Relaxed structures from a DFT study of an O vacancy near the interface of SiO2 on the polar faces of GaN

They can include metastable forms and reference structures, such as a clean host or a free molecule. Learned potentials proposed many of the starting structures, and made any amorphous part.

A periodic cell (Ga79H6N75O72Si33, charge +2), relaxed in r2SCAN:
265
Lattice="11.4786 0 0 -0.4415 11.4701 0 0.483 -0.349 25.1699" pbc="T T T"
H 4.211 2.693 0.021
N 8.505 7.198 0.442
N 2.33 8.785 0.359
N 3.228 5.672 0.618
N 5.519 8.082 0.575
N 9.423 4.214 0.7
N 6.291 4.932 0.679
N 0.136 6.492 0.7
N 1.963 0.486 0.789
N 10.358 1.213 0.801
N 10.714 9.601 0.759
N 7.681 10.463 0.761
N 4.546 11.134 0.775
N 7.218 1.959 0.878
N 1.036 3.474 0.858
N 4.152 2.688 1.026
Ga 1.911 7.027 1.224
Ga 4.085 9.299 1.209
Ga 8.055 5.458 1.336
Ga 5.005 6.262 1.253
Ga 10.298 7.763 1.25
Ga 7.286 8.6 1.306
Ga 1.059 10.074 1.274
Ga 9.017 2.438 1.419
Ga 11.174 4.761 1.39
Ga 9.45 10.925 1.413
Ga 6.751 0.169 1.468
Ga 3.707 0.892 1.523
Ga 0.593 1.698 1.478
Ga 5.92 3.233 1.514
Ga 2.793 3.976 1.478
N 5.005 6.278 3.214
N 1.925 7.042 3.203
N 10.275 7.787 3.217
N 7.233 8.559 3.237
N 4.113 9.307 3.195
N 1.048 10.078 3.228
N 11.171 4.731 3.319
N 8.081 5.508 3.262
N 9.433 10.862 3.341
N 6.765 0.143 3.377
N 3.684 0.899 3.421
N 0.603 1.675 3.387
N 8.978 2.446 3.354
N 5.895 3.219 3.416
N 2.793 3.982 3.382
Ga 3.247 5.788 3.937
Ga 0.149 6.533 3.906
Ga 8.539 7.282 3.945
Ga 5.445 8.052 3.901
Ga 2.365 8.81 3.917
Ga 10.758 9.56 3.921
Ga 1.906 0.371 4.001
Ga 10.307 1.171 4.018
Ga 7.216 1.931 4.027
Ga 4.117 2.703 4.045
Ga 1.02 3.471 4.01
Ga 9.404 4.242 3.978
Ga 6.319 5.027 3.978
Ga 7.669 10.334 3.978
Ga 4.56 11.064 3.996
N 1.902 0.379 5.929
N 7.193 1.926 5.945
N 1.015 3.46 5.926
N 9.389 4.245 5.909
N 6.318 5.013 5.911
N 3.254 5.769 5.875
N 0.147 6.525 5.861
N 8.525 7.282 5.887
N 5.45 8.05 5.864
N 2.365 8.829 5.869
N 10.764 9.564 5.867
N 7.659 10.327 5.914
N 4.564 11.084 5.933
N 10.302 1.165 5.951
N 4.102 2.7 5.969
Ga 11.167 4.735 6.542
Ga 1.926 7.039 6.507
Ga 10.293 7.797 6.536
Ga 6.776 0.132 6.579
Ga 3.666 0.892 6.572
Ga 0.606 1.674 6.588
Ga 8.96 2.453 6.554
Ga 5.88 3.228 6.579
Ga 2.768 4.002 6.569
Ga 8.07 5.513 6.598
Ga 5.002 6.279 6.581
Ga 7.206 8.55 6.574
Ga 4.13 9.301 6.575
Ga 1.029 10.074 6.585
Ga 9.437 10.821 6.554
N 1.943 7.038 8.427
N 6.78 0.134 8.523
N 3.656 0.897 8.51
N 0.619 1.665 8.531
N 8.938 2.448 8.47
N 5.861 3.228 8.512
N 2.732 4.008 8.5
N 11.155 4.711 8.475
N 5.004 6.269 8.533
N 10.279 7.794 8.48
N 7.211 8.552 8.529
N 4.143 9.305 8.536
N 1.03 10.083 8.55
N 9.452 10.807 8.491
N 8.046 5.503 8.552
Ga 10.282 1.167 9.036
Ga 0.174 6.517 9.014
Ga 7.179 1.943 9.147
Ga 4.064 2.724 9.078
Ga 9.387 4.216 9.145
Ga 2.352 8.786 9.148
Ga 4.559 11.123 9.131
Ga 1.921 0.39 9.242
Ga 0.989 3.458 9.205
Ga 3.23 5.769 9.19
Ga 8.528 7.278 9.202
Ga 5.475 8.021 9.219
Ga 10.76 9.535 9.218
Ga 7.69 10.336 9.175
Ga 6.277 4.983 9.259
N 10.243 1.177 10.907
N 0.233 6.514 10.877
N 3.997 2.752 10.958
N 7.133 1.947 11.089
N 9.365 4.199 11.08
N 3.239 5.759 11.107
N 2.388 8.788 11.089
N 7.752 10.359 11.116
N 4.544 11.143 11.104
N 0.911 3.426 11.223
N 8.521 7.259 11.172
N 5.495 8.042 11.233
N 10.798 9.478 11.244
N 1.938 0.398 11.292
N 6.222 4.951 11.267
Ga 4.141 9.336 11.495
Ga 11.113 4.839 11.627
Ga 6.808 0.149 11.707
Ga 0.443 1.565 11.72
Ga 8.929 2.408 11.683
Ga 5.728 3.109 11.741
Ga 10.357 7.587 11.687
Ga 9.547 10.898 11.696
Ga 3.761 1.038 11.755
Ga 2.731 3.994 11.808
Ga 8.025 5.444 11.783
Ga 1.906 6.991 11.797
Ga 7.285 8.606 11.886
Ga 1.103 10.021 11.911
Ga 4.918 6.262 11.986
O 10.625 6.043 13.076
O 10.95 0.307 13.204
O 4.886 2.006 13.214
H 2.758 3.94 13.332
H 1.699 6.91 13.305
O 8.921 1.967 13.44
O 6.187 11.256 13.437
O 8.173 5.305 13.574
O 1.464 9.713 13.647
O 7.439 8.91 13.677
O 4.772 6.389 13.812
Si 9.807 0.908 14.27
Si 9.594 5.573 14.264
Si 7.073 10.319 14.398
Si 4.948 2.369 14.826
O 8.477 11.105 14.768
O 6.034 3.594 14.902
Si 2.351 9.46 14.95
O 10.124 4.236 14.978
O 3.097 8.028 15.001
O 3.531 10.589 14.958
Si 3.912 6.641 15.161
O 3.488 2.84 15.337
O 9.601 6.81 15.313
O 2.83 5.425 15.366
O 10.555 1.66 15.489
O 0.963 3.472 15.694
O 6.091 10.174 15.695
O 5.418 1.137 15.758
Si 10.873 3.186 15.948
Si 2.484 3.957 15.943
Si 4.732 11.012 15.966
O 7.344 5.804 16.065
Si 6.752 4.277 16.19
O 1.453 9.612 16.274
Si 8.484 6.918 16.463
O 4.773 6.749 16.578
O 7.885 3.265 16.73
O 8.115 8.488 16.681
O 10.391 9.892 16.831
O 5.604 4.398 17.337
Si 0.384 9.557 17.447
O 10.336 3.332 17.493
O 2.617 4.002 17.54
Si 8.926 9.645 17.486
O 4.247 10.698 17.49
O 7.984 10.947 17.701
Si 5.242 5.887 17.89
O 9.077 6.467 17.906
Si 8.807 3.183 18.066
O 0.382 8.077 18.145
O 0.808 10.692 18.55
O 6.563 6.379 18.756
O 8.544 1.799 18.851
Si 2.694 4.813 18.911
O 4.016 5.754 18.941
Si 4.812 -0.184 18.982
Si 7.923 0.322 19.002
O 9.316 9.212 19.017
O 3.877 1.145 19.106
O 8.352 4.337 19.128
O 1.385 5.745 19.148
Si 8.111 5.942 19.095
O 6.329 0.324 19.197
Si 0.922 7.268 19.438
O 2.245 8.059 19.938
O 2.819 3.618 20.002
Si 1.1 -0.219 20.059
O 3.959 10.137 20.104
Si 3.044 2.034 20.168
O 1.595 1.311 20.278
Si 9.341 10.124 20.36
O 8.039 11.072 20.36
O 8.604 6.582 20.509
O 10.598 11.127 20.509
O 11.23 7.214 20.593
Si 2.761 9.285 20.835
O 1.549 10.336 21.059
Si 9.774 7.421 21.256
O 3.979 1.967 21.516
O 9.392 8.974 21.488
O 3.081 8.619 22.308
O 9.781 6.896 22.836
Si 4.404 2.289 22.998
O 5.929 2.673 23.378
O 5.06 5.317 23.399
O 2.435 5.784 23.4
O 11.209 4.629 23.537
O 7.08 6.64 23.522
O 5.207 9.042 23.542
O 9.836 2.335 23.571
O 0.825 7.89 23.602
O 9.579 10.857 23.632
O 7.362 -0.102 23.748
O 4.059 0.735 23.733
O 1.254 1.142 23.666
O 8.563 4.743 23.7
Si 2.239 8.637 23.704
O 3.413 3.331 23.783
O 7.775 8.853 23.753
O 1.871 10.21 23.79
Ga 6.537 4.379 23.924
Ga 0.715 6.097 23.908
Si 8.67 6.462 23.894
Ga 10.914 0.928 24.012
Si 3.633 4.972 24.019
Si 6.365 8.052 24.033
Ga 5.215 10.828 24.049
Si 9.956 3.828 24.093
Si 2.457 0.252 24.215
Si 8.152 10.383 24.153
H 11.171 9.257 24.904
H 7.657 1.568 25.024
H 1.556 3.067 25.007

A periodic cell (Ga79H6N75O72Si33), relaxed in r2SCAN:
265
Lattice="11.4786 0 0 -0.4415 11.4701 0 0.483 -0.349 25.1699" pbc="T T T"
N 8.543 7.273 0.524
N 2.323 8.795 0.506
N 4.59 11.094 0.611
N 9.435 4.223 0.685
N 6.288 4.958 0.706
N 5.453 7.969 0.66
N 1.929 0.453 0.812
N 7.231 1.952 0.846
N 3.197 5.758 0.796
N 0.112 6.555 0.785
N 7.738 10.377 0.842
N 10.353 1.21 0.866
N 1.036 3.479 0.85
N 10.747 9.617 0.863
N 4.15 2.739 1.004
Ga 4.08 9.313 1.206
Ga 8.076 5.481 1.266
Ga 1.897 7.077 1.332
Ga 7.213 8.569 1.333
Ga 1.093 10.082 1.33
Ga 6.76 0.135 1.356
Ga 3.743 0.889 1.375
Ga 9.023 2.461 1.402
Ga 11.171 4.78 1.36
Ga 4.969 6.211 1.393
Ga 10.291 7.811 1.364
Ga 0.609 1.7 1.472
Ga 5.924 3.231 1.47
Ga 2.786 4.013 1.466
Ga 9.48 10.923 1.482
N 8.087 5.521 3.247
N 4.119 9.316 3.223
N 6.769 0.143 3.322
N 3.703 0.9 3.343
N 11.174 4.744 3.324
N 5.008 6.263 3.332
N 1.906 7.057 3.318
N 10.267 7.807 3.315
N 7.206 8.553 3.279
N 1.05 10.089 3.299
N 0.608 1.688 3.4
N 8.978 2.458 3.358
N 5.904 3.218 3.397
N 2.787 3.982 3.4
N 9.436 10.87 3.41
Ga 0.138 6.535 3.946
Ga 5.432 8.057 3.935
Ga 1.933 0.393 3.974
Ga 10.312 1.191 4.014
Ga 7.215 1.922 3.987
Ga 4.12 2.695 3.994
Ga 1.018 3.482 4.002
Ga 9.403 4.256 3.956
Ga 6.342 5.011 3.981
Ga 3.231 5.779 3.969
Ga 8.518 7.282 3.961
Ga 2.372 8.829 3.95
Ga 10.768 9.579 3.97
Ga 7.654 10.339 3.962
Ga 4.569 11.082 3.954
N 1.912 0.394 5.927
N 7.195 1.926 5.93
N 4.105 2.701 5.949
N 1.012 3.469 5.936
N 9.388 4.254 5.911
N 6.327 5.009 5.929
N 3.249 5.77 5.916
N 0.139 6.529 5.911
N 8.517 7.286 5.917
N 5.445 8.056 5.906
N 2.369 8.84 5.914
N 10.765 9.574 5.92
N 7.653 10.333 5.921
N 4.566 11.095 5.922
N 10.304 1.177 5.964
Ga 8.956 2.462 6.537
Ga 11.163 4.736 6.545
Ga 1.925 7.046 6.519
Ga 6.774 0.14 6.563
Ga 3.673 0.902 6.553
Ga 0.61 1.681 6.574
Ga 5.881 3.224 6.558
Ga 2.77 3.998 6.558
Ga 8.072 5.514 6.602
Ga 5.005 6.277 6.58
Ga 10.285 7.803 6.551
Ga 7.202 8.559 6.58
Ga 4.132 9.318 6.58
Ga 1.036 10.093 6.588
Ga 9.428 10.835 6.551
N 1.942 7.047 8.448
N 6.78 0.142 8.522
N 3.658 0.904 8.506
N 0.62 1.672 8.534
N 8.936 2.457 8.468
N 5.862 3.231 8.507
N 2.734 4.012 8.502
N 11.152 4.717 8.489
N 5.006 6.274 8.544
N 10.275 7.802 8.504
N 7.212 8.561 8.545
N 9.446 10.818 8.502
N 8.048 5.509 8.568
N 4.144 9.316 8.554
N 1.031 10.096 8.565
Ga 10.281 1.177 9.027
Ga 0.172 6.524 9.015
Ga 7.179 1.949 9.135
Ga 4.065 2.73 9.065
Ga 9.386 4.22 9.145
Ga 2.351 8.797 9.149
Ga 4.561 11.134 9.124
Ga 1.924 0.399 9.231
Ga 0.992 3.465 9.192
Ga 3.231 5.774 9.185
Ga 8.525 7.286 9.208
Ga 5.474 8.028 9.216
Ga 10.758 9.548 9.213
Ga 7.687 10.345 9.175
Ga 6.277 4.987 9.251
N 10.245 1.185 10.908
N 3.998 2.759 10.949
N 0.232 6.522 10.885
N 7.135 1.954 11.084
N 9.365 4.203 11.086
N 3.239 5.768 11.109
N 2.387 8.798 11.097
N 7.749 10.368 11.124
N 4.543 11.153 11.103
N 0.912 3.437 11.218
N 8.519 7.267 11.186
N 5.494 8.05 11.238
N 10.796 9.487 11.247
N 1.939 0.407 11.298
N 6.22 4.958 11.269
Ga 4.14 9.345 11.487
Ga 11.113 4.845 11.624
Ga 6.805 0.158 11.706
Ga 3.761 1.047 11.744
Ga 0.45 1.582 11.695
Ga 8.928 2.412 11.682
Ga 5.73 3.117 11.726
Ga 10.356 7.599 11.681
Ga 9.544 10.904 11.695
Ga 2.733 4.002 11.795
Ga 8.023 5.449 11.781
Ga 1.907 7 11.797
Ga 7.279 8.616 11.891
Ga 1.099 10.029 11.912
Ga 4.916 6.273 11.983
O 10.628 6.038 13.082
O 10.921 0.283 13.213
O 4.896 2.017 13.199
H 2.757 3.941 13.318
H 1.703 6.921 13.306
O 8.907 1.962 13.439
O 6.169 11.263 13.436
O 8.17 5.307 13.573
O 7.412 8.918 13.687
O 1.449 9.713 13.651
O 4.769 6.416 13.811
Si 9.788 0.899 14.27
Si 9.592 5.571 14.262
Si 7.042 10.327 14.408
Si 4.946 2.386 14.806
O 8.444 11.113 14.785
O 6.027 3.615 14.892
O 10.114 4.229 14.974
O 3.096 8.05 15.019
Si 2.338 9.479 14.957
O 3.51 10.617 14.953
Si 3.898 6.652 15.156
O 3.476 2.853 15.29
O 2.803 5.44 15.312
O 9.599 6.804 15.313
O 10.549 1.655 15.479
O 5.413 1.161 15.742
O 0.954 3.472 15.677
O 6.054 10.186 15.7
Si 10.865 3.179 15.941
Si 2.476 3.97 15.901
Si 4.702 11.041 15.975
O 7.335 5.81 16.055
Si 6.751 4.281 16.185
O 1.438 9.638 16.276
Si 8.477 6.92 16.459
O 4.746 6.723 16.583
O 7.886 3.263 16.709
O 8.114 8.493 16.657
O 10.376 9.93 16.809
O 5.609 4.388 17.337
Si 0.362 9.585 17.449
O 10.329 3.321 17.484
O 2.654 4.028 17.483
Si 8.917 9.657 17.467
O 4.196 10.761 17.487
O 7.963 10.947 17.68
Si 5.228 5.869 17.901
O 9.062 6.463 17.899
Si 8.797 3.168 18.056
O 0.322 8.088 18.104
O 0.787 10.702 18.559
O 8.534 1.784 18.833
O 6.554 6.369 18.753
Si 2.663 4.81 18.875
Si 4.782 -0.169 19.008
Si 7.904 0.306 18.997
O 4.008 5.725 18.953
O 1.362 5.764 19.038
O 9.305 9.206 18.984
O 8.338 4.326 19.105
Si 8.105 5.932 19.096
O 6.314 0.321 19.166
O 3.869 1.165 19.186
Si 0.902 7.277 19.383
O 2.222 8.077 19.84
O 2.685 3.612 19.94
O 3.929 10.1 20.046
Si 1.092 -0.232 20.092
Si 3.012 2.062 20.242
O 1.578 1.292 20.318
Si 9.333 10.098 20.346
O 8.026 11.04 20.337
O 8.615 6.557 20.5
O 10.576 11.109 20.496
O 11.239 7.174 20.56
Si 2.751 9.254 20.817
O 1.529 10.294 21.061
Si 9.797 7.373 21.259
O 9.406 8.93 21.446
O 3.904 2.196 21.571
O 3.067 8.498 22.213
O 5.445 0.285 22.495
Si 4.791 1.717 22.812
O 9.819 6.835 22.833
O 5.789 2.893 23.392
O 10.08 2.322 23.548
O 5.404 8.741 23.453
O 1.197 0.83 23.574
O 8.541 4.418 23.573
O 11.268 4.731 23.623
O 7.214 6.513 23.62
O 4.988 5.97 23.733
O 0.706 8.161 23.665
Si 2.323 8.489 23.707
O 2.498 6.565 23.765
O 8.237 8.657 23.804
O 2.458 10.18 23.813
Ga 5.455 10.576 23.781
O 9.826 10.69 23.769
O 7.204 11.123 23.806
Ga 6.74 4.393 23.93
O 3.698 1.292 23.982
Si 9.977 3.837 24.032
Ga 0.596 6.325 23.991
Si 8.699 7.133 23.962
Ga 10.955 0.857 24.068
Si 3.485 5.216 24.079
Si 5.835 7.352 24.076
Si 2.505 0.209 24.214
Si 8.4 10.189 24.244
H 7.698 1.574 24.991
H 1.589 3.126 24.997
H 11.228 9.257 25.004
H 4.612 2.439 25.158

A periodic cell (Ga79H6N75O72Si33, charge +2), relaxed in HSE06:
265
Lattice="11.4786 0 0 -0.4415 11.4701 0 0.483 -0.349 25.1699" pbc="T T T"
H 4.204 2.701 0.028
N 8.505 7.201 0.449
N 2.332 8.791 0.368
N 3.233 5.676 0.628
N 5.52 8.086 0.585
N 9.425 4.218 0.706
N 6.292 4.931 0.685
N 0.14 6.494 0.709
N 1.965 0.485 0.797
N 10.358 1.217 0.809
N 10.716 9.603 0.768
N 7.683 10.464 0.774
N 4.548 11.137 0.783
N 7.219 1.961 0.888
N 1.039 3.476 0.867
N 4.153 2.691 1.032
Ga 1.914 7.031 1.229
Ga 4.088 9.303 1.215
Ga 8.055 5.461 1.337
Ga 5.01 6.263 1.257
Ga 10.301 7.765 1.255
Ga 7.288 8.602 1.311
Ga 1.06 10.077 1.281
Ga 9.018 2.442 1.425
Ga 11.177 4.763 1.395
Ga 9.453 10.928 1.418
Ga 6.753 0.171 1.476
Ga 3.709 0.895 1.527
Ga 0.594 1.701 1.482
Ga 5.92 3.233 1.52
Ga 2.795 3.979 1.485
N 5.007 6.281 3.217
N 1.927 7.045 3.206
N 10.276 7.789 3.22
N 7.234 8.561 3.241
N 4.114 9.31 3.199
N 1.05 10.08 3.233
N 11.172 4.734 3.322
N 8.082 5.511 3.263
N 9.434 10.865 3.344
N 6.766 0.145 3.383
N 3.685 0.902 3.424
N 0.603 1.678 3.39
N 8.979 2.449 3.358
N 5.895 3.222 3.42
N 2.794 3.986 3.387
Ga 3.249 5.791 3.939
Ga 0.15 6.536 3.907
Ga 8.539 7.285 3.945
Ga 5.446 8.054 3.903
Ga 2.366 8.813 3.919
Ga 10.759 9.562 3.922
Ga 1.907 0.375 4.002
Ga 10.308 1.174 4.018
Ga 7.216 1.934 4.028
Ga 4.118 2.706 4.047
Ga 1.021 3.474 4.01
Ga 9.404 4.245 3.978
Ga 6.32 5.029 3.978
Ga 7.671 10.336 3.978
Ga 4.561 11.067 3.997
N 1.903 0.382 5.928
N 10.302 1.167 5.95
N 7.193 1.93 5.944
N 1.015 3.463 5.925
N 9.388 4.249 5.907
N 6.318 5.016 5.909
N 3.253 5.773 5.874
N 0.147 6.528 5.861
N 8.526 7.284 5.886
N 5.45 8.052 5.864
N 2.366 8.831 5.869
N 10.764 9.566 5.867
N 7.659 10.329 5.913
N 4.563 11.087 5.933
N 4.102 2.703 5.968
Ga 8.96 2.456 6.549
Ga 11.167 4.738 6.538
Ga 1.925 7.041 6.505
Ga 10.292 7.8 6.534
Ga 6.776 0.135 6.574
Ga 3.666 0.895 6.568
Ga 0.606 1.677 6.583
Ga 5.88 3.232 6.575
Ga 2.767 4.005 6.566
Ga 8.07 5.516 6.594
Ga 5.002 6.281 6.578
Ga 7.206 8.553 6.571
Ga 4.13 9.304 6.574
Ga 1.029 10.077 6.58
Ga 9.437 10.823 6.55
N 1.94 7.041 8.423
N 6.78 0.138 8.516
N 3.655 0.9 8.505
N 0.619 1.668 8.525
N 8.938 2.452 8.464
N 5.861 3.232 8.507
N 2.731 4.011 8.495
N 11.154 4.715 8.47
N 8.044 5.507 8.546
N 5.004 6.272 8.528
N 10.278 7.797 8.477
N 7.211 8.555 8.523
N 4.142 9.307 8.534
N 1.029 10.086 8.543
N 9.451 10.809 8.486
Ga 10.282 1.17 9.024
Ga 0.171 6.519 9.008
Ga 7.178 1.946 9.137
Ga 4.063 2.727 9.069
Ga 9.386 4.221 9.136
Ga 2.348 8.79 9.14
Ga 4.559 11.127 9.122
Ga 1.92 0.391 9.234
Ga 0.988 3.461 9.197
Ga 3.229 5.772 9.182
Ga 8.527 7.281 9.196
Ga 5.475 8.022 9.211
Ga 10.761 9.539 9.211
Ga 7.689 10.339 9.166
Ga 6.276 4.987 9.254
N 10.243 1.18 10.894
N 3.996 2.754 10.947
N 0.227 6.516 10.871
N 7.131 1.951 11.077
N 9.363 4.203 11.069
N 3.237 5.763 11.098
N 2.386 8.794 11.079
N 7.752 10.365 11.105
N 4.542 11.145 11.093
N 0.904 3.428 11.211
N 8.519 7.264 11.165
N 5.492 8.046 11.222
N 10.797 9.481 11.236
N 1.938 0.4 11.281
N 6.221 4.954 11.26
Ga 4.138 9.338 11.47
Ga 11.108 4.842 11.618
Ga 6.806 0.153 11.693
Ga 3.759 1.042 11.737
Ga 0.443 1.568 11.703
Ga 8.929 2.411 11.665
Ga 5.726 3.112 11.727
Ga 10.353 7.591 11.675
Ga 9.547 10.903 11.68
Ga 2.726 3.996 11.791
Ga 8.026 5.447 11.776
Ga 1.903 6.996 11.781
Ga 7.281 8.614 11.873
Ga 1.102 10.024 11.906
Ga 4.915 6.266 11.977
O 10.617 6.045 13.068
O 10.951 0.32 13.183
O 4.877 2.022 13.204
H 2.748 3.935 13.319
H 1.688 6.917 13.294
O 8.936 1.979 13.421
O 6.187 11.274 13.424
O 8.178 5.304 13.565
O 1.481 9.717 13.639
O 7.425 8.931 13.661
O 4.754 6.397 13.802
Si 9.812 0.917 14.249
Si 9.594 5.573 14.259
Si 7.071 10.34 14.381
O 8.481 11.116 14.739
Si 4.934 2.37 14.817
O 6.025 3.587 14.913
O 10.128 4.243 14.98
O 3.08 8.015 15.008
Si 2.346 9.45 14.952
O 3.532 10.567 14.977
Si 3.9 6.633 15.153
O 3.475 2.842 15.326
O 2.82 5.419 15.35
O 9.588 6.804 15.312
O 10.556 1.664 15.47
O 5.392 1.136 15.745
O 0.956 3.469 15.699
O 6.101 10.197 15.684
Si 10.867 3.184 15.944
Si 2.475 3.956 15.935
Si 4.732 11.012 15.967
O 7.338 5.792 16.067
Si 6.744 4.267 16.197
O 1.436 9.6 16.267
Si 8.476 6.903 16.465
O 4.762 6.729 16.571
O 7.877 3.259 16.737
O 8.112 8.471 16.697
O 10.387 9.866 16.841
O 5.602 4.39 17.345
Si 0.382 9.542 17.45
O 10.325 3.316 17.487
O 2.616 4.013 17.529
Si 8.925 9.625 17.498
O 4.27 10.7 17.496
O 7.992 10.931 17.715
Si 5.238 5.879 17.886
O 9.068 6.445 17.904
Si 8.801 3.172 18.067
O 0.399 8.069 18.159
O 0.804 10.683 18.543
O 8.538 1.789 18.849
O 6.559 6.367 18.753
Si 2.696 4.806 18.907
O 4.015 5.748 18.939
Si 4.83 -0.207 18.995
Si 7.933 0.309 19.011
O 9.32 9.201 19.025
O 3.897 1.119 19.138
O 8.351 4.324 19.132
Si 8.103 5.926 19.094
O 6.344 0.294 19.223
O 1.388 5.732 19.159
Si 0.923 7.253 19.45
O 2.827 3.601 19.983
O 2.24 8.035 19.971
Si 1.112 -0.23 20.051
O 3.975 10.1 20.1
Si 3.05 2.023 20.171
O 1.599 1.302 20.266
Si 9.353 10.113 20.364
O 8.064 11.073 20.367
O 8.597 6.571 20.504
O 10.617 11.103 20.516
O 11.22 7.193 20.592
Si 2.771 9.269 20.842
O 1.573 10.336 21.045
Si 9.765 7.407 21.251
O 3.962 1.976 21.533
O 9.393 8.96 21.486
O 3.086 8.626 22.325
O 9.765 6.891 22.832
Si 4.398 2.291 23.009
O 5.923 2.672 23.381
O 5.067 5.311 23.413
O 2.444 5.781 23.413
O 11.2 4.646 23.549
O 7.077 6.649 23.532
O 9.846 2.348 23.581
O 0.836 7.889 23.619
O 5.216 9.047 23.553
O 4.058 0.738 23.744
O 1.254 1.141 23.686
O 8.558 4.749 23.715
Si 2.242 8.643 23.718
O 9.578 10.863 23.654
O 7.367 -0.104 23.767
O 3.418 3.335 23.801
O 7.78 8.854 23.772
O 1.874 10.215 23.798
Ga 6.538 4.369 23.932
Ga 0.728 6.097 23.919
Si 8.664 6.468 23.901
Ga 10.912 0.935 24.02
Si 3.642 4.974 24.032
Si 6.369 8.057 24.047
Si 9.954 3.84 24.102
Ga 5.221 10.829 24.06
Si 2.46 0.253 24.226
Si 8.155 10.384 24.17
H 11.177 9.26 24.916
H 7.658 1.563 25.037
H 1.565 3.068 25.019
